Relaxed point defects in LuO2 (C2/m)

Each is one defect in a periodic cell, named by the atoms that it adds and removes. Nearby atoms may have rearranged, and its site needn't be the most stable one. Unless it was free, the lattice is the bulk crystal's, which may come from another functional.

One interstitial H atom (HLu24O48, charge +1), loosely relaxed in r2SCAN:
73
Lattice="7.3704 0 -6.0024 -3.3811 8.9419 -0.0008 6.1539 7.1535 6.0054" pbc="T T T"
O 6.27 3.569 -5.107
Lu 5.042 1.765 -4.626
Lu 5.041 5.34 -4.625
Lu 4.954 8.828 -4.628
O 4.351 3.553 -3.278
O 7.73 5.38 -3.281
O 4.341 7.114 -3.274
O 0.97 8.929 -3.277
O 7.764 8.964 -3.301
O 4.348 10.707 -3.306
O 6.38 9.017 -2.774
O 6.379 1.777 -2.707
O 9.765 3.533 -2.726
O 2.994 3.56 -2.697
O 6.373 5.359 -2.702
O 2.985 7.136 -2.693
Lu 2.302 1.767 -1.409
Lu 5.683 3.578 -1.367
Lu 9.066 5.365 -1.367
Lu 5.681 7.151 -1.363
Lu 2.304 8.925 -1.368
Lu 9.066 8.933 -1.354
Lu 9.063 12.511 -1.359
Lu 2.296 5.348 -1.347
Lu 5.671 10.729 -1.324
O 7.835 3.574 -0.876
O 4.444 5.359 -0.867
O 1.065 7.148 -0.865
O 7.823 7.155 -0.888
O 4.46 8.934 -0.88
O 11.213 8.929 -0.865
O 7.826 10.718 -0.87
O 7.821 14.288 -0.876
O 1.094 3.51 -0.81
O -2.306 8.966 -0.825
O 1.047 10.725 -0.836
O 2.289 5.365 0.899
O 9.058 5.363 0.881
O -1.098 7.133 0.899
O 5.686 7.138 0.882
O 2.345 8.919 0.88
O 9.061 8.929 0.89
O 5.686 10.728 0.9
O 2.343 12.54 0.884
O 9.056 12.509 0.89
O 9.019 16.051 0.89
O -1.023 10.703 1.071
Lu 1.009 3.638 1.403
Lu 4.446 5.363 1.386
Lu 7.828 7.14 1.366
Lu 1.063 7.16 1.373
Lu 4.485 8.923 1.382
Lu 1.253 10.731 1.385
Lu 7.835 10.72 1.374
Lu 4.48 12.528 1.394
Lu 7.8 14.275 1.384
H -0.993 10.543 2.021
O 3.753 7.148 2.72
O 7.14 8.927 2.72
O 3.763 10.719 2.708
O 0.381 12.489 2.705
O 7.132 12.492 2.737
O 3.757 14.311 2.734
O 5.777 5.36 3.31
O 9.145 7.141 3.302
O 2.392 7.154 3.295
O 5.787 8.927 3.315
O 2.424 10.72 3.337
O 5.78 12.5 3.335
Lu 5.062 7.144 4.643
Lu 5.077 10.709 4.652
Lu 5.073 14.293 4.651
O 3.84 12.504 5.138

One interstitial H atom (HLu24O48, charge -1), loosely relaxed in r2SCAN:
73
Lattice="7.3704 0 -6.0024 -3.3811 8.9419 -0.0008 6.1539 7.1535 6.0054" pbc="T T T"
O 6.297 3.584 -5.11
O 2.917 8.91 -5.108
Lu 5.052 5.356 -4.636
Lu 5.039 8.869 -4.64
Lu 5.108 1.774 -4.491
H 5.784 10.72 -3.751
O 4.861 10.719 -3.397
O 4.307 3.655 -3.308
O 7.749 5.377 -3.286
O 4.36 7.126 -3.283
O 0.925 8.837 -3.311
O 7.788 8.91 -3.27
O 2.968 3.593 -2.697
O 9.819 3.648 -2.687
O 6.386 5.345 -2.712
O 2.995 7.147 -2.717
O 6.434 8.834 -2.689
O 6.088 1.774 -2.602
Lu 2.309 1.782 -1.36
Lu 5.685 3.477 -1.415
Lu 2.304 5.38 -1.363
Lu 9.068 5.357 -1.36
Lu 5.695 7.115 -1.354
Lu 2.304 9.012 -1.417
Lu 9.057 12.511 -1.368
Lu 9.089 8.928 -1.329
Lu 5.656 10.705 -1.347
O 1.062 3.581 -0.867
O 4.441 5.348 -0.875
O 1.057 7.15 -0.876
O 7.85 7.139 -0.854
O 4.473 8.905 -0.863
O 11.23 8.926 -0.853
O 7.825 10.712 -0.873
O 4.47 12.508 -0.869
O 7.832 14.305 -0.869
O 0.995 10.717 -0.764
O -0.994 10.721 0.817
O 2.318 5.378 0.883
O -1.064 7.126 0.88
O 5.706 7.128 0.895
O 2.336 8.934 0.887
O 9.078 8.934 0.92
O 5.683 10.711 0.914
O 2.329 12.503 0.887
O 9.056 12.508 0.875
O 5.682 14.281 0.885
Lu 1.052 3.631 1.362
Lu 4.471 5.343 1.36
Lu 7.851 7.141 1.386
Lu 1.088 7.167 1.364
Lu 4.464 8.916 1.375
Lu 1.111 10.716 1.386
Lu 7.835 10.714 1.379
Lu 4.455 12.503 1.373
Lu 7.825 14.284 1.368
O 3.769 7.128 2.718
O 7.129 8.928 2.712
O 3.759 10.712 2.725
O 0.412 12.529 2.708
O 7.126 12.506 2.718
O 3.758 14.288 2.72
O 5.781 5.358 3.303
O 2.409 7.143 3.302
O 9.125 7.124 3.316
O 5.776 8.929 3.311
O 2.412 10.712 3.337
O 5.769 12.505 3.304
Lu 5.079 14.289 4.643
Lu 5.068 7.146 4.65
Lu 5.065 10.71 4.651
O 3.831 12.505 5.128
O 3.834 16.079 5.138

One interstitial H atom (HLu24O48, atomic moments summing to 0.9 μB), loosely relaxed in r2SCAN:
73
Lattice="7.3704 0 -6.0024 -3.3811 8.9419 -0.0008 6.1539 7.1535 6.0054" pbc="T T T"
O 6.281 3.577 -5.133
O 2.939 8.953 -5.094
Lu 5.049 1.793 -4.655
Lu 5.051 5.356 -4.63
Lu 5.114 8.947 -4.549
O 4.348 3.568 -3.288
O 7.759 5.362 -3.283
O 4.323 7.096 -3.269
O 0.944 8.95 -3.343
O 4.329 10.796 -3.27
O 6.344 1.791 -2.711
O 2.986 3.574 -2.714
O 9.789 3.619 -2.726
O 6.395 5.317 -2.72
O 2.964 7.141 -2.692
O 6.045 8.94 -2.475
H 4.801 8.938 -1.782
Lu 2.269 1.796 -1.352
Lu 5.684 3.55 -1.365
Lu 2.299 5.359 -1.371
Lu 9.101 5.376 -1.357
Lu 5.772 7.037 -1.39
Lu 2.145 8.938 -1.398
Lu 9.035 8.947 -1.434
Lu 5.775 10.843 -1.392
Lu 9.092 12.54 -1.371
O 4.406 1.802 -0.868
O 1.049 3.584 -0.881
O 7.837 3.608 -0.878
O 4.449 5.331 -0.88
O 1.026 7.129 -0.877
O 7.871 7.123 -0.878
O -2.304 8.946 -0.856
O 4.28 8.941 -0.901
O 11.198 8.939 -0.895
O 7.871 10.774 -0.888
O 7.86 14.317 -0.868
O 5.695 7.171 0.835
O 2.341 8.939 0.828
O 5.689 10.702 0.834
O 2.289 1.817 0.901
O 2.315 5.366 0.873
O -1.093 7.133 0.901
O 9.053 8.948 0.857
O 2.323 12.516 0.879
O 9.069 12.516 0.881
O 5.707 14.305 0.886
Lu 1.058 3.591 1.36
Lu 4.46 5.363 1.363
Lu 1.064 7.165 1.377
Lu 7.854 7.16 1.371
Lu 4.454 8.936 1.388
Lu 1.066 10.72 1.382
Lu 7.843 10.726 1.365
Lu 4.466 12.519 1.363
Lu 7.852 14.307 1.374
O 0.55 8.942 2.596
O 3.784 7.146 2.712
O 7.13 8.941 2.706
O 3.775 10.732 2.695
O 0.398 12.532 2.708
O 7.125 12.509 2.706
O 3.763 14.313 2.696
O 5.789 5.386 3.289
O 2.427 7.123 3.287
O 9.147 7.16 3.31
O 5.774 8.941 3.295
O 2.427 10.77 3.291
O 5.767 12.516 3.289
Lu 5.063 10.731 4.631
Lu 5.047 14.307 4.647
Lu 5.092 7.166 4.66
O 3.846 12.521 5.128

One interstitial Co atom (CoLu24O48, charge +3), loosely relaxed in r2SCAN:
73
Lattice="7.3704 0 -6.0024 -3.3811 8.9419 -0.0008 6.1539 7.1535 6.0054" pbc="T T T"
O 6.277 3.649 -5.154
O 6.291 0.04 -5.119
Lu 5.049 8.925 -4.653
Lu 5.069 1.816 -4.627
Lu 5.027 5.371 -4.603
O 4.365 3.587 -3.279
O 7.739 5.37 -3.321
O 4.349 7.145 -3.294
O 7.763 8.943 -3.308
O 0.974 8.983 -3.263
O 4.362 10.73 -3.338
O 6.398 8.898 -2.75
O 6.404 1.793 -2.719
O 3.013 3.57 -2.69
O 9.835 3.573 -2.68
O 6.387 5.353 -2.733
O 3.01 7.151 -2.675
Lu 2.31 1.786 -1.369
Lu 5.726 3.567 -1.412
Lu 2.305 5.36 -1.378
Lu 9.061 5.428 -1.44
Lu 5.682 7.123 -1.385
Lu 9.061 8.912 -1.351
Lu 2.323 8.956 -1.36
Lu 5.683 10.642 -1.449
Lu -1.02 7.193 -1.336
Lu 8.728 12.528 -1.144
O 7.893 3.569 -0.967
O 1.087 3.571 -0.875
O 4.476 5.289 -0.856
O 1.091 7.172 -0.878
O 7.826 7.169 -0.894
O 4.463 8.899 -0.893
O 11.212 8.979 -0.89
O 4.484 1.846 -0.848
O 11.179 5.446 -0.839
O 7.804 10.658 -0.849
O 9.103 5.436 0.842
O -1.101 7.093 0.839
O 5.73 10.645 0.832
O 2.296 5.368 0.867
O 5.695 7.112 0.883
O 9.079 8.921 0.885
O 2.329 8.958 0.895
O -1.089 10.711 0.868
O 9.015 12.524 0.962
O 2.515 12.512 1.141
Lu 4.801 12.508 1.139
Lu 4.399 5.378 1.325
Lu 7.845 7.179 1.344
Lu 4.481 8.888 1.334
Lu 1.023 10.689 1.325
Lu 1.078 3.581 1.371
Lu 1.073 7.153 1.36
Lu 7.85 10.665 1.432
Lu 7.845 14.391 1.44
O 3.782 7.125 2.703
O 7.116 8.922 2.73
O 0.421 12.511 2.688
O 7.073 12.519 2.673
O 3.775 10.783 2.762
O 3.771 14.251 2.76
Co 3.079 12.518 2.997
O 5.763 5.311 3.235
O 2.386 10.784 3.236
O 2.42 7.171 3.266
O 9.144 7.15 3.3
O 5.754 8.968 3.294
O 5.736 12.524 3.31
Lu 5.058 7.203 4.662
Lu 5.134 10.716 4.673
O 3.641 12.524 4.855
O 7.209 7.136 5.102

One interstitial Co atom (CoLu24O48, charge +1, atomic moments summing to 3.9 μB), relaxed in r2SCAN:
73
Lattice="7.3704 0 -6.0024 -3.3811 8.9419 -0.0008 6.1539 7.1535 6.0054" pbc="T T T"
O 6.266 3.601 -5.121
O 2.93 8.938 -5.1
Lu 5.034 5.382 -4.65
Lu 5.088 1.79 -4.556
Lu 5.084 8.962 -4.6
O 4.631 10.708 -3.407
O 4.318 3.641 -3.306
O 7.759 5.376 -3.272
O 4.366 7.158 -3.289
O 0.949 8.89 -3.295
O 7.776 8.861 -3.284
O 2.976 3.602 -2.708
O 9.827 3.63 -2.691
O 6.384 5.379 -2.734
O 3.005 7.197 -2.722
O 6.429 8.858 -2.693
O 6.152 1.779 -2.596
Lu 2.221 1.713 -1.487
Lu 5.795 3.558 -1.468
Lu 2.214 5.459 -1.485
Lu 9.095 5.373 -1.356
Lu 5.681 7.129 -1.371
Lu 2.309 8.988 -1.396
Lu 5.674 10.712 -1.439
Lu 9.053 12.518 -1.357
Lu 9.087 8.921 -1.333
O 4.373 5.253 -0.851
O 11.228 5.39 -0.878
O 7.834 7.137 -0.879
O 1.048 7.169 -0.873
O 4.461 8.914 -0.89
O 11.233 8.95 -0.851
O 7.836 10.71 -0.903
O 4.493 12.531 -0.881
O 4.344 1.926 -0.813
O 1.127 3.583 -0.849
O -2.309 8.943 -0.843
Co 3.409 3.584 0.027
O 2.446 1.932 0.816
O 5.624 3.575 0.856
O 2.4 5.256 0.862
O -1.05 7.139 0.885
O 5.712 7.167 0.862
O 2.334 8.909 0.859
O 9.08 8.934 0.903
O 5.676 10.74 0.865
O 9.044 12.528 0.872
O 5.685 14.295 0.88
Lu 7.862 7.146 1.348
Lu 7.825 10.729 1.335
Lu 1.093 7.111 1.36
Lu 4.488 8.955 1.352
Lu 4.456 12.514 1.357
Lu 7.832 14.322 1.353
Lu 0.977 3.549 1.467
Lu 4.558 5.468 1.503
Lu 1.178 10.618 1.492
O 7.111 8.941 2.643
O 3.776 7.198 2.737
O 3.752 10.729 2.701
O 0.405 12.532 2.685
O 7.103 12.522 2.653
O 3.742 14.308 2.693
O 9.134 7.108 3.293
O 2.409 7.15 3.284
O 5.789 8.943 3.31
O 5.772 12.516 3.3
O 5.807 5.384 3.373
O 2.429 10.716 3.366
Lu 5.074 10.73 4.65
Lu 5.05 14.298 4.646
Lu 5.075 7.177 4.689
O 3.835 12.511 5.119

One interstitial Co atom (CoLu24O48, charge -1), loosely relaxed in r2SCAN:
73
Lattice="7.3704 0 -6.0024 -3.3811 8.9419 -0.0008 6.1539 7.1535 6.0054" pbc="T T T"
O 6.29 3.626 -5.165
O 6.327 0.027 -5.141
Lu 5.104 1.806 -4.672
Lu 5.013 5.337 -4.684
Lu 5.057 8.878 -4.68
O 4.382 10.728 -3.359
O 4.368 3.588 -3.267
O 7.745 5.364 -3.342
O 4.332 7.1 -3.288
O 7.706 8.896 -3.296
O 1.034 9.005 -3.265
O 6.422 1.835 -2.724
O 3.009 3.577 -2.67
O 6.385 5.353 -2.748
O 2.99 7.151 -2.656
O 6.337 8.874 -2.749
O 6.532 12.527 -2.503
Lu 2.224 5.38 -1.372
Lu 9.043 5.487 -1.422
Lu 9.081 9.024 -1.408
Lu 5.672 10.634 -1.425
Lu 2.348 1.75 -1.344
Lu 5.737 3.602 -1.333
Lu 5.651 7.132 -1.338
Lu 2.317 9.003 -1.332
Lu 8.619 12.518 -1.229
O 7.908 3.589 -0.932
O 7.784 7.209 -0.889
O 1.082 7.302 -0.859
O 4.427 8.908 -0.87
O 11.231 8.929 -0.926
O 4.506 1.872 -0.84
O 1.143 3.474 -0.811
O 4.462 5.314 -0.844
O 7.731 10.575 -0.751
O 11.103 5.506 -0.748
O 9.174 5.517 0.743
O 5.802 10.591 0.738
O 2.243 5.466 0.804
O -1.123 7.066 0.83
O 5.675 7.163 0.922
O 9.123 8.887 0.883
O 2.321 8.996 0.93
O -1.078 10.58 0.851
O 8.994 12.504 0.919
O 2.471 12.536 1.076
Lu 4.899 12.517 1.211
Lu 1.033 7.192 1.337
Lu 1.159 3.559 1.365
Lu 4.428 5.403 1.418
Lu 7.825 7.068 1.401
Lu 4.452 9.051 1.432
Lu 7.86 10.608 1.418
Lu 1.075 10.729 1.434
Lu 7.851 14.399 1.415
O 3.328 3.591 2.245
O 6.989 12.509 2.495
O 4.221 11.027 2.624
O 4.213 14.009 2.609
O 3.737 7.216 2.684
O 7.166 8.88 2.751
Co 3.08 12.517 2.999
O 2.372 7.215 3.244
O 9.201 7.198 3.29
O 5.802 8.876 3.314
O 5.321 5.068 3.376
O 1.947 11.023 3.389
O 6.213 12.503 3.755
Lu 5.088 7.045 4.569
Lu 5.111 10.689 4.582
Lu 5.084 14.306 4.56
O 3.688 12.499 4.922
O 3.838 16.039 5.067

One interstitial Co atom (CoLu24O48, charge -3), loosely relaxed in r2SCAN:
73
Lattice="7.3704 0 -6.0024 -3.3811 8.9419 -0.0008 6.1539 7.1535 6.0054" pbc="T T T"
O 6.313 3.48 -5.148
O 2.965 8.888 -5.124
Lu 4.898 5.371 -5.013
Lu 5.11 8.975 -4.695
O 4.317 3.593 -3.5
O 7.686 5.421 -3.434
O 4.35 7.151 -3.404
O 4.346 10.702 -3.397
O 0.977 8.952 -3.33
O 7.825 9.017 -3.295
O 6.298 5.432 -2.923
O 6.38 1.752 -2.79
O 3.021 3.575 -2.767
O 3.004 7.187 -2.777
O 6.419 8.987 -2.811
O 9.736 3.588 -2.566
Lu 5.62 3.626 -1.596
Lu 8.924 5.372 -1.484
Lu 5.647 7.192 -1.472
Lu 5.543 10.765 -1.466
Lu 2.372 1.864 -1.368
Lu 2.254 5.38 -1.449
Lu 2.297 8.938 -1.422
Lu 9.133 9.013 -1.341
Lu 8.232 12.486 -1.242
O 10.057 11.101 -1.085
O 4.501 1.775 -0.959
O 7.688 3.601 -0.963
O 4.409 5.426 -0.988
O 1.133 0.2 -0.882
O 1.092 3.565 -0.906
O 1.072 7.181 -0.947
O 7.763 7.187 -0.941
O 11.275 8.701 -0.904
O 4.408 8.929 -0.927
O 10.941 5.557 -0.833
O 7.558 10.467 -0.822
O 5.647 3.631 0.524
O 9.003 5.349 0.795
O 2.358 5.368 0.838
O -1.071 7.244 0.815
O 5.643 7.168 0.809
O 2.309 8.947 0.824
O 5.624 10.746 0.811
O 2.463 1.888 0.897
O 9.068 8.854 0.862
O 8.847 12.489 0.927
Lu 4.559 5.329 1.312
Lu 7.778 7.062 1.323
Lu 1.056 7.176 1.293
Lu 11.232 8.891 1.285
Lu 4.389 12.53 1.269
Lu 1.132 3.596 1.409
Lu 4.425 9.005 1.367
Lu 7.764 10.642 1.368
Lu 1.276 10.829 1.362
Lu 7.758 14.328 1.362
O 3.564 10.844 2.563
O 7.17 12.496 2.59
O 3.592 14.201 2.621
O 3.799 7.081 2.701
O 7.13 8.876 2.689
O 1.53 12.545 2.81
O 5.797 12.511 3.107
O 2.397 7.169 3.194
O 9.145 7.231 3.216
O 5.759 8.805 3.23
Co 3.185 12.495 3.758
Lu 5.011 14.446 4.51
Lu 5.161 6.941 4.647
Lu 5.033 10.531 4.556
O 2.704 13.847 4.98
O 4.637 12.489 5.063

One interstitial Co atom (CoLu24O48, charge -2, atomic moments summing to 1 μB), loosely relaxed in r2SCAN:
73
Lattice="7.3704 0 -6.0024 -3.3811 8.9419 -0.0008 6.1539 7.1535 6.0054" pbc="T T T"
O 6.3 3.509 -5.168
O 2.964 8.897 -5.134
Lu 4.911 5.374 -4.982
Lu 5.107 8.971 -4.696
O 4.321 3.6 -3.489
O 7.684 5.417 -3.43
O 4.349 7.144 -3.406
O 4.343 10.709 -3.406
O 0.982 8.959 -3.327
O 7.819 9.015 -3.303
O 6.297 5.425 -2.92
O 6.381 1.76 -2.791
O 3.023 3.576 -2.764
O 3.006 7.185 -2.776
O 6.416 8.978 -2.814
O 9.754 3.586 -2.572
Lu 5.622 3.624 -1.58
Lu 2.254 5.383 -1.454
Lu 8.916 5.382 -1.487
Lu 5.649 7.187 -1.473
Lu 5.535 10.746 -1.471
Lu 2.372 1.861 -1.368
Lu 2.307 8.943 -1.421
Lu 9.118 8.992 -1.348
Lu 8.195 12.491 -1.233
O 10.008 11.124 -1.135
O 7.698 3.597 -0.967
O 4.407 5.421 -0.979
O 1.132 0.187 -0.888
O 4.504 1.78 -0.947
O 1.094 3.562 -0.904
O 1.076 7.19 -0.943
O 7.764 7.189 -0.935
O 11.268 8.725 -0.911
O 4.413 8.919 -0.921
O 10.935 5.568 -0.829
O 7.557 10.463 -0.822
O 5.656 3.636 0.556
O 9.007 5.349 0.803
O 2.352 5.37 0.834
O -1.08 7.22 0.803
O 5.645 7.156 0.82
O 2.314 8.95 0.833
O 5.63 10.741 0.814
O 2.459 1.886 0.897
O 9.072 8.852 0.859
O 8.85 12.488 0.912
Lu 4.532 5.345 1.294
Lu 7.784 7.068 1.327
Lu 1.054 7.174 1.3
Lu 11.231 8.899 1.287
Lu 1.263 10.81 1.349
Lu 4.41 12.523 1.254
Lu 1.125 3.598 1.406
Lu 4.431 8.997 1.368
Lu 7.769 10.628 1.372
Lu 7.764 14.343 1.366
O 3.593 10.884 2.58
O 7.171 12.493 2.576
O 3.795 7.08 2.698
O 7.131 8.871 2.692
O 3.648 14.149 2.651
O 1.556 12.551 2.822
O 2.394 7.165 3.193
O 9.151 7.238 3.217
O 5.76 8.804 3.23
O 5.846 12.494 3.178
Co 3.163 12.5 3.751
Lu 5.041 14.467 4.525
Lu 5.147 6.962 4.641
Lu 5.07 10.519 4.566
O 2.663 13.837 4.939
O 4.564 12.489 4.998

One interstitial Co atom (CoLu24O48, atomic moments summing to 0.9 μB), loosely relaxed in r2SCAN:
73
Lattice="7.3704 0 -6.0024 -3.3811 8.9419 -0.0008 6.1539 7.1535 6.0054" pbc="T T T"
O 6.292 3.633 -5.161
O 6.318 0.033 -5.148
Lu 5.099 1.811 -4.664
Lu 5.012 5.34 -4.673
Lu 5.052 8.88 -4.68
O 4.371 10.721 -3.362
O 4.359 3.589 -3.27
O 7.734 5.37 -3.345
O 4.323 7.105 -3.29
O 7.717 8.915 -3.29
O 1.027 9.003 -3.26
O 6.344 8.872 -2.755
O 6.415 1.828 -2.724
O 3.002 3.579 -2.668
O 6.377 5.358 -2.748
O 2.982 7.15 -2.657
O 6.497 12.522 -2.511
Lu 5.727 3.601 -1.354
Lu 2.219 5.38 -1.364
Lu 9.032 5.482 -1.437
Lu 9.077 8.995 -1.386
Lu 5.666 10.621 -1.44
Lu 2.342 1.751 -1.345
Lu 5.646 7.132 -1.344
Lu 2.316 8.997 -1.331
Lu 8.599 12.514 -1.192
O 7.894 3.582 -0.945
O 7.782 7.207 -0.892
O 4.426 8.901 -0.868
O 11.233 8.94 -0.927
O 4.503 1.871 -0.83
O 1.141 3.472 -0.804
O 4.46 5.311 -0.839
O 11.115 5.496 -0.791
O 1.084 7.305 -0.844
O 7.742 10.586 -0.789
O 9.188 5.519 0.733
O 5.814 10.579 0.732
O 2.244 5.459 0.818
O -1.126 7.067 0.826
O 5.676 7.15 0.928
O 9.117 8.882 0.882
O 2.325 9.008 0.943
O -1.08 10.586 0.857
O 8.986 12.509 0.922
O 2.455 12.534 1.102
Lu 4.925 12.515 1.183
Lu 1.035 7.194 1.343
Lu 1.158 3.56 1.373
Lu 4.406 5.405 1.392
Lu 7.832 7.074 1.391
Lu 4.46 9.029 1.417
Lu 7.869 10.606 1.418
Lu 1.053 10.724 1.414
Lu 7.854 14.407 1.419
O 3.38 3.591 2.302
O 6.976 12.508 2.492
O 4.244 11.075 2.616
O 4.236 13.964 2.598
O 3.745 7.196 2.691
O 7.16 8.882 2.749
Co 3.046 12.516 3.004
O 2.38 7.208 3.249
O 9.192 7.187 3.289
O 5.797 8.897 3.311
O 2.008 11.052 3.387
O 2.008 13.98 3.377
O 6.226 12.508 3.765
Lu 5.082 7.085 4.587
Lu 5.124 10.699 4.597
Lu 5.098 14.308 4.57
O 3.658 12.503 4.911
O 3.832 16.038 5.062

One interstitial Co atom (CoLu24O48, charge +2, atomic moments summing to 2.9 μB), loosely relaxed in r2SCAN:
73
Lattice="7.3704 0 -6.0024 -3.3811 8.9419 -0.0008 6.1539 7.1535 6.0054" pbc="T T T"
O 6.301 0.028 -5.105
O 6.284 3.634 -5.142
Lu 5.077 1.809 -4.623
Lu 5.026 5.37 -4.631
Lu 5.056 8.937 -4.637
O 4.365 3.593 -3.273
O 7.746 5.366 -3.32
O 4.343 7.137 -3.303
O 7.75 8.928 -3.31
O 0.981 8.986 -3.267
O 4.368 10.739 -3.331
O 6.409 1.802 -2.71
O 3.009 3.574 -2.692
O 9.873 3.578 -2.677
O 6.39 5.347 -2.739
O 3.003 7.142 -2.683
O 6.39 8.896 -2.745
Lu 2.317 1.791 -1.359
Lu 5.733 3.571 -1.382
Lu 2.299 5.361 -1.376
Lu 9.067 5.431 -1.435
Lu 5.672 7.128 -1.393
Lu 2.316 8.946 -1.374
Lu 9.066 8.903 -1.358
Lu 5.691 10.643 -1.449
Lu -1.05 7.195 -1.343
Lu 8.743 12.533 -1.137
O 7.916 3.57 -0.981
O 1.075 0.009 -0.869
O 4.485 1.831 -0.862
O 1.076 3.572 -0.879
O 4.468 5.303 -0.87
O 1.074 7.159 -0.891
O 7.817 7.156 -0.896
O 4.451 8.91 -0.906
O 11.211 8.957 -0.867
O 11.182 5.453 -0.829
O 7.81 10.657 -0.848
O 9.096 5.436 0.841
O 5.727 10.639 0.822
O 2.308 5.368 0.87
O -1.1 7.111 0.853
O 5.693 7.136 0.857
O 2.309 8.93 0.861
O 9.086 8.935 0.888
O -1.071 10.723 0.883
O 2.5 12.513 1.024
O 8.994 12.525 0.976
Lu 4.787 12.5 1.132
Lu 4.434 5.393 1.332
Lu 7.835 7.188 1.349
Lu 4.454 8.891 1.337
Lu 1.052 10.685 1.333
Lu 1.082 3.58 1.367
Lu 1.066 7.149 1.354
Lu 7.843 10.663 1.429
Lu 7.834 14.392 1.441
O 3.771 7.137 2.709
O 7.133 8.921 2.737
O 3.774 10.644 2.721
O 0.46 12.513 2.675
O 7.036 12.515 2.672
O 3.769 14.378 2.733
Co 3.077 12.517 2.999
O 5.762 5.449 3.276
O 2.406 7.172 3.26
O 9.155 7.165 3.303
O 5.768 8.956 3.287
O 2.386 10.656 3.263
O 5.697 12.521 3.321
Lu 5.083 7.204 4.661
Lu 5.104 10.701 4.664
O 3.658 12.521 4.972

One interstitial Cl atom (ClLu24O48, charge +1), loosely relaxed in r2SCAN:
73
Lattice="7.3704 0 -6.0024 -3.3811 8.9419 -0.0008 6.1539 7.1535 6.0054" pbc="T T T"
O 6.31 3.633 -5.174
O 6.301 0.023 -5.096
Lu 5.073 1.843 -4.695
Lu 5.034 5.352 -4.589
Lu 5.058 8.971 -4.585
O 7.843 1.999 -3.481
O 0.933 8.98 -3.433
O 4.374 3.552 -3.261
O 7.777 5.338 -3.261
O 4.288 7.164 -3.186
O 7.685 8.944 -3.222
O 6.498 2.063 -2.92
O 9.854 3.707 -2.758
O 3.004 3.571 -2.722
O 6.41 5.288 -2.723
O 2.902 7.134 -2.648
O 6.332 8.951 -2.602
Cl 3.822 9.59 -1.572
Lu 5.916 10.947 -1.468
Lu 2.255 1.827 -1.352
Lu 2.37 5.339 -1.372
Lu 9.136 5.404 -1.351
Lu 5.824 6.991 -1.368
Lu 9.096 8.948 -1.363
Lu 9.109 12.534 -1.368
Lu 5.73 3.531 -1.349
Lu 1.596 8.72 -1.335
O 4.395 1.806 -0.888
O 1.086 3.604 -0.905
O 7.915 3.623 -0.903
O 4.524 5.29 -0.874
O 7.915 7.146 -0.857
O 11.239 8.942 -0.905
O 7.928 10.769 -0.875
O 7.89 14.308 -0.864
O 0.849 6.87 -0.784
O -2.287 8.945 -0.843
O 4.399 8.392 -0.604
O 5.677 10.638 0.759
O 2.331 1.819 0.891
O 2.389 5.415 0.872
O 5.782 7.1 0.92
O 2.185 8.872 0.857
O 9.074 8.97 0.868
O 2.363 12.464 0.874
O 9.067 12.51 0.898
O 5.731 14.283 0.885
O -1.156 7.153 0.962
Lu 1.112 3.67 1.293
Lu 4.5 12.479 1.329
Lu 4.529 5.347 1.367
Lu 1.02 7.098 1.441
Lu 7.9 7.14 1.393
Lu 1.086 10.723 1.37
Lu 7.83 10.721 1.377
Lu 7.865 14.285 1.373
Lu 4.429 8.882 1.502
O 3.79 7.108 2.749
O 7.163 8.929 2.708
O 3.767 10.71 2.695
O 0.462 12.528 2.699
O 7.119 12.497 2.721
O 3.794 14.276 2.682
O 5.842 5.375 3.323
O 2.422 7.166 3.296
O 5.821 8.929 3.327
O 2.412 10.713 3.278
O 5.743 12.479 3.254
O 9.211 7.12 3.394
Lu 5.095 10.739 4.623
Lu 5.107 7.151 4.668
Lu 4.921 14.219 4.664
O 3.819 12.469 5.155

One interstitial Cl atom (ClLu24O48, atomic moments summing to 0.9 μB), loosely relaxed in r2SCAN:
73
Lattice="7.3704 0 -6.0024 -3.3811 8.9419 -0.0008 6.1539 7.1535 6.0054" pbc="T T T"
O 6.287 3.582 -5.103
Lu 5.073 1.787 -4.629
Lu 5.046 5.361 -4.638
Lu 5.039 8.935 -4.644
O 4.342 3.568 -3.288
O 4.324 7.158 -3.296
O 7.729 8.916 -3.259
O 0.984 8.957 -3.278
O 4.347 10.704 -3.282
O 7.719 5.361 -3.241
O 6.322 5.363 -2.758
O 6.365 1.768 -2.718
O 2.985 3.561 -2.705
O 9.771 3.576 -2.685
O 2.98 7.162 -2.682
O 6.358 8.912 -2.731
Lu 2.28 1.79 -1.353
Lu 5.649 3.526 -1.406
Lu 2.231 5.355 -1.358
Lu 5.598 7.184 -1.382
Lu 2.27 8.939 -1.355
Lu 9.115 8.986 -1.365
Lu 5.724 10.663 -1.365
Lu 9.07 12.532 -1.377
Lu 9.089 5.343 -1.338
O 4.412 1.772 -0.871
O 4.305 5.352 -0.904
O 11.235 5.369 -0.895
O 7.856 7.305 -0.909
O 11.239 8.949 -0.876
O 4.401 8.957 -0.874
O 7.863 10.734 -0.877
O 4.504 12.326 -0.929
O 1.056 3.56 -0.839
O 1.054 7.157 -0.849
Cl 6.749 5.363 0.017
O 2.269 5.357 0.922
O -1.09 7.151 0.897
O 12.448 7.167 0.864
O 2.258 8.934 0.901
O 9.094 8.955 0.894
O -1.114 10.718 0.898
O 5.719 10.708 0.901
O 2.27 12.361 0.932
O 9.069 12.511 0.874
O 5.818 14.316 0.929
O 5.623 7.345 0.953
Lu 1.053 3.573 1.414
Lu 4.417 5.382 1.365
Lu 1.053 7.137 1.404
Lu 7.86 7.203 1.432
Lu 4.395 8.999 1.395
Lu 1.01 10.681 1.386
Lu 7.852 10.728 1.375
Lu 4.53 12.486 1.406
Lu 7.89 14.312 1.385
O 3.734 7.148 2.712
O 7.141 8.959 2.743
O 0.366 12.522 2.701
O 7.143 12.505 2.706
O 3.765 10.757 2.754
O 3.803 14.306 2.786
O 5.786 5.365 3.267
O 2.388 7.145 3.326
O 9.164 7.161 3.314
O 5.777 8.963 3.307
O 2.395 10.753 3.282
O 5.8 12.511 3.322
Lu 5.083 7.152 4.615
Lu 5.087 10.732 4.662
Lu 5.081 14.31 4.662
O 7.22 7.146 5.126
O 3.845 12.519 5.129
